Relaxed structures from a DFT study of these cases:
- Mg in place of one W atom in the top plane of the W(100) surface
- Mg in place of one W atom 1.5 Å below the W(100) surface
- Mg in place of one W atom 3.1 Å below the W(100) surface
- Mg in place of one W atom 4.6 Å below the W(100) surface

They can include metastable forms, forms that only their symmetry keeps from distorting, and reference structures, such as a clean host or a free molecule. Many lattices were held, and may come from another functional. Learned potentials proposed many of the starting structures, and made any amorphous part.

A slab (1 Mg and 55 W atoms), relaxed in rev-vdW-DF2 with the first 16 atoms held:
56
Lattice="8.9724 0 0 0 8.9724 0 0 0 23" pbc="T T F"
W 2.243 0 5.5
W 6.729 0 5.5
W 0 2.243 5.5
W 4.486 2.243 5.5
W 2.243 4.486 5.5
W 6.729 4.486 5.5
W 0 6.729 5.5
W 4.486 6.729 5.5
W 0 0 7.086
W 4.486 0 7.086
W 2.243 2.243 7.086
W 6.729 2.243 7.086
W 0 4.486 7.086
W 4.486 4.486 7.086
W 2.243 6.729 7.086
W 6.729 6.729 7.086
W 2.242 0.001 8.659
W 0 2.243 8.671
W 4.488 2.243 8.672
W 2.242 4.485 8.659
W 6.727 4.487 8.654
W 0.002 6.729 8.66
W 4.488 6.729 8.661
W 6.727 8.971 8.654
W 4.485 0.006 10.249
W 2.245 2.243 10.239
W 4.485 4.48 10.249
W 8.971 0.002 10.25
W 6.722 2.243 10.252
W 8.971 4.484 10.25
W 2.246 6.729 10.251
W 6.729 6.729 10.251
W 2.246 0.002 11.814
W 6.711 0.004 11.8
W 8.969 2.243 11.828
W 2.246 4.484 11.814
W 6.711 4.483 11.8
W 0.003 6.729 11.812
W 4.508 6.729 11.807
W 4.501 2.243 11.853
W 2.277 2.243 13.374
W 4.496 4.499 13.445
W 8.924 4.493 13.413
W 2.288 6.729 13.42
W 4.496 8.96 13.445
W 8.924 8.966 13.413
W 6.732 2.243 13.466
W 6.739 6.729 13.458
W 6.689 0.007 14.823
W 6.689 4.48 14.823
W 4.535 6.73 14.831
W 2.003 0.019 14.878
W 0.291 2.243 14.906
W 2.003 4.467 14.878
W 0.244 6.73 14.886
Mg 4.434 2.243 15.329

A slab (1 Mg and 55 W atoms), relaxed in rev-vdW-DF2 with the first 16 atoms held:
56
Lattice="8.9724 0 0 0 8.9724 0 0 0 23" pbc="T T F"
W 2.243 0 5.5
W 6.729 0 5.5
W 0 2.243 5.5
W 4.486 2.243 5.5
W 2.243 4.486 5.5
W 6.729 4.486 5.5
W 0 6.729 5.5
W 4.486 6.729 5.5
W 0 0 7.086
W 4.486 0 7.086
W 2.243 2.243 7.086
W 6.729 2.243 7.086
W 0 4.486 7.086
W 4.486 4.486 7.086
W 2.243 6.729 7.086
W 6.729 6.729 7.086
W 2.243 0.002 8.654
W 6.729 0.002 8.666
W 0.002 2.243 8.654
W 4.484 2.243 8.654
W 2.243 4.484 8.654
W 6.729 4.484 8.666
W 0.002 6.729 8.666
W 4.484 6.729 8.666
W 0 0 10.245
W 4.485 0.002 10.245
W 6.729 2.243 10.234
W 0.002 4.485 10.245
W 4.486 4.486 10.245
W 2.243 6.729 10.234
W 6.729 6.729 10.245
W 2.243 2.243 10.281
W 2.242 0.01 11.811
W 0.01 2.242 11.811
W 4.476 2.245 11.811
W 2.245 4.476 11.811
W 6.731 4.521 11.825
W 4.521 6.731 11.825
W 8.937 6.728 11.824
W 6.728 8.937 11.824
W 6.73 2.243 13.279
W 2.242 6.729 13.279
W 0.039 0.039 13.449
W 4.442 0.044 13.448
W 0.044 4.442 13.448
W 4.447 4.446 13.45
W 6.73 6.729 13.5
Mg 2.242 2.243 13.719
W 6.715 0.13 14.877
W 6.742 4.353 14.879
W 0.128 6.717 14.877
W 4.351 6.743 14.879
W 8.548 2.233 14.979
W 4.909 2.255 14.978
W 2.257 4.909 14.979
W 2.234 8.55 14.978

A slab (1 Mg and 55 W atoms), relaxed in rev-vdW-DF2 with the first 16 atoms held:
56
Lattice="8.9724 0 0 0 8.9724 0 0 0 23" pbc="T T F"
W 2.243 0 5.5
W 6.729 0 5.5
W 0 2.243 5.5
W 4.486 2.243 5.5
W 2.243 4.486 5.5
W 6.729 4.486 5.5
W 0 6.729 5.5
W 4.486 6.729 5.5
W 0 0 7.086
W 4.486 0 7.086
W 2.243 2.243 7.086
W 6.729 2.243 7.086
W 0 4.486 7.086
W 4.486 4.486 7.086
W 2.243 6.729 7.086
W 6.729 6.729 7.086
W 2.245 0 8.673
W 6.728 0 8.663
W 4.483 2.243 8.66
W 8.971 2.244 8.658
W 2.246 4.486 8.703
W 6.732 4.486 8.672
W 4.483 6.73 8.66
W 8.971 6.729 8.658
W 4.492 0 10.25
W 8.963 0 10.249
W 2.24 2.215 10.235
W 4.52 4.486 10.23
W 8.946 4.486 10.236
W 2.24 6.758 10.235
W 6.729 2.236 10.252
W 6.729 6.736 10.252
W 2.255 0 11.821
W 6.739 0 11.818
W 4.457 2.261 11.817
W 8.968 2.251 11.818
Mg 2.271 4.486 11.824
W 6.751 4.486 11.822
W 4.457 6.711 11.817
W 8.968 6.722 11.818
W 0.031 0 13.415
W 4.522 0 13.427
W 2.209 2.22 13.447
W 6.695 2.243 13.429
W 0.027 4.486 13.448
W 6.695 6.729 13.429
W 2.209 6.753 13.446
W 4.559 4.486 13.453
W 2.461 4.487 14.847
W 2.482 0 14.905
W 6.973 0 14.905
W 4.278 2.228 14.88
W 8.724 2.2 14.901
W 6.984 4.485 14.905
W 4.276 6.745 14.88
W 8.725 6.771 14.901

A slab (1 Mg and 55 W atoms), relaxed in rev-vdW-DF2 with the first 16 atoms held:
56
Lattice="8.9724 0 0 0 8.9724 0 0 0 23" pbc="T T F"
W 2.243 0 5.5
W 6.729 0 5.5
W 0 2.243 5.5
W 4.486 2.243 5.5
W 2.243 4.486 5.5
W 6.729 4.486 5.5
W 0 6.729 5.5
W 4.486 6.729 5.5
W 0 0 7.086
W 4.486 0 7.086
W 2.243 2.243 7.086
W 6.729 2.243 7.086
W 0 4.486 7.086
W 4.486 4.486 7.086
W 2.243 6.729 7.086
W 6.729 6.729 7.086
W 2.246 0.028 8.638
W 2.246 4.458 8.638
W 4.512 6.729 8.64
W 8.943 6.729 8.64
W 6.731 0.006 8.665
W 4.49 2.243 8.664
W 8.962 2.243 8.666
W 6.731 4.48 8.665
W 0.022 4.505 10.248
W 4.471 4.503 10.249
Mg 2.234 6.729 10.248
W 6.723 6.729 10.248
W 0.022 8.953 10.248
W 4.471 8.955 10.249
W 2.243 2.243 10.253
W 6.728 2.243 10.251
W 2.262 0.036 11.845
W 6.744 0.008 11.822
W 4.479 2.243 11.825
W 8.949 2.243 11.818
W 2.262 4.45 11.845
W 6.744 4.478 11.822
W 8.919 6.729 11.844
W 4.491 6.729 11.851
W 0.04 0.004 13.426
W 4.531 0.004 13.43
W 2.196 2.243 13.431
W 6.697 2.243 13.427
W 0.041 4.483 13.426
W 4.531 4.482 13.43
W 2.203 6.729 13.375
W 6.695 6.729 13.416
W 4.232 2.243 14.898
W 8.737 2.243 14.892
W 2.497 4.519 14.911
W 6.979 4.508 14.896
W 4.194 6.729 14.914
W 8.724 6.729 14.911
W 2.497 8.939 14.911
W 6.978 8.95 14.896
